Relaxed structures: Fm-3m TiC(100) on I-42m Cu2ZnSiTe4(001)

4 cells of TiC(100) on 1 of Cu2ZnSiTe4(001), with [01-1] along [100]; the film is strained by −2.7% and −2.7% in the plane and +1.5% along its normal. The learned potential PET-MAD placed the film on the substrate, for up to three pairs of terminations. DFT then relaxed up to 6 Å on each side of the interface, with the rest of the substrate held and the rest of the film rigid, and the same atoms of each slab alone.

The interface (24 C, 8 Cu, 4 Si, 16 Te, 24 Ti and 4 Zn atoms), relaxed in r2SCAN+rVV10:
80
Lattice="5.952 0 0 0 5.952 0 0 0 48" pbc="T T F"
Cu 2.96 0.035 6.508
Te 4.754 1.608 6.645
Te 1.218 4.357 6.645
Zn 2.974 2.969 8.146
Si 5.948 5.951 8.219
Te 1.46 1.437 9.746
Te 4.487 4.514 9.743
Cu 2.976 0 11.174
Cu 0 2.976 11.174
Te 4.416 1.536 12.599
Te 1.536 4.416 12.599
Zn 0 0 14.135
Si 2.976 2.976 14.135
Te 1.536 1.536 15.671
Te 4.416 4.416 15.671
Cu 2.976 0 17.096
Cu 0 2.976 17.096
Te 4.512 1.44 18.522
Te 1.44 4.512 18.522
Si 0 0 20.058
Zn 2.976 2.976 20.058
Te 1.44 1.44 21.594
Te 4.512 4.512 21.594
Cu 2.976 0 23.019
Cu 0 2.976 23.019
Te 4.419 1.541 24.419
Te 1.535 4.41 24.419
Zn 0.001 0 25.938
Si 2.978 2.976 25.96
Te 1.628 1.428 27.466
Te 4.327 4.525 27.465
Cu 0.005 2.98 28.625
C 0.008 0.005 30.519
C 2.985 0.005 30.591
Ti 1.506 1.493 30.604
C 0.008 2.981 30.563
C 2.984 2.981 30.561
Ti 4.463 4.469 30.604
Ti 4.457 1.477 30.68
Ti 1.512 4.485 30.68
Ti 0.009 0.005 32.798
Ti 2.985 0.005 32.798
C 1.494 1.494 32.762
C 4.473 1.491 32.755
Ti 0.009 2.981 32.781
Ti 2.985 2.981 32.794
C 1.496 4.471 32.755
C 4.476 4.468 32.762
C 0.009 0.005 34.948
C 2.985 2.981 34.95
C 2.985 0.005 34.956
Ti 1.496 1.495 34.956
Ti 4.473 1.494 34.97
C 0.009 2.981 34.953
Ti 1.496 4.469 34.97
Ti 4.474 4.468 34.956
Ti 0.008 0.006 37.141
Ti 2.984 0.006 37.141
Ti 0.008 2.982 37.141
Ti 2.984 2.982 37.141
C 1.498 1.492 37.155
C 4.473 1.492 37.155
C 1.498 4.468 37.155
C 4.473 4.468 37.155
C 0.008 0.004 39.334
C 2.984 0.004 39.334
Ti 1.498 1.495 39.311
Ti 4.474 1.495 39.311
C 0.008 2.98 39.334
C 2.984 2.98 39.334
Ti 1.498 4.471 39.311
Ti 4.474 4.471 39.311
Ti 0.009 0.005 41.432
Ti 2.985 0.005 41.432
Ti 0.009 2.981 41.432
Ti 2.985 2.981 41.432
C 1.497 1.493 41.545
C 4.473 1.493 41.545
C 1.497 4.469 41.545
C 4.473 4.469 41.545

The strained slab of Fm-3m TiC(100) alone (24 C and 24 Ti atoms), relaxed in r2SCAN+rVV10:
48
Lattice="5.952 0 0 0 5.952 0 0 0 24" pbc="T T F"
C 0.011 0.006 6.487
C 2.987 0.006 6.487
C 0.011 2.982 6.487
C 2.987 2.982 6.487
Ti 1.499 1.494 6.6
Ti 4.475 1.494 6.6
Ti 1.499 4.47 6.6
Ti 4.475 4.47 6.6
Ti 0.011 0.006 8.746
Ti 2.987 0.006 8.745
C 1.499 1.494 8.705
C 4.475 1.494 8.705
Ti 0.011 2.982 8.746
Ti 2.987 2.982 8.745
C 1.499 4.47 8.705
C 4.475 4.47 8.706
C 0.011 0.006 10.896
C 2.987 0.006 10.896
Ti 1.499 1.493 10.913
Ti 4.475 1.494 10.913
C 0.011 2.982 10.896
C 2.987 2.982 10.896
Ti 1.499 4.469 10.913
Ti 4.475 4.47 10.913
Ti 0.011 0.006 13.087
Ti 2.987 0.006 13.087
C 1.5 1.492 13.101
C 4.476 1.492 13.101
Ti 0.011 2.982 13.087
Ti 2.987 2.982 13.087
C 1.5 4.468 13.101
C 4.476 4.468 13.101
C 0.011 0.004 15.28
C 2.987 0.004 15.28
Ti 1.5 1.495 15.257
Ti 4.476 1.495 15.257
C 0.011 2.98 15.28
C 2.987 2.98 15.28
Ti 1.5 4.471 15.257
Ti 4.476 4.471 15.257
Ti 0.011 0.006 17.378
Ti 2.987 0.006 17.378
Ti 0.011 2.982 17.378
Ti 2.987 2.982 17.378
C 1.5 1.494 17.491
C 4.476 1.494 17.491
C 1.5 4.47 17.491
C 4.476 4.47 17.491
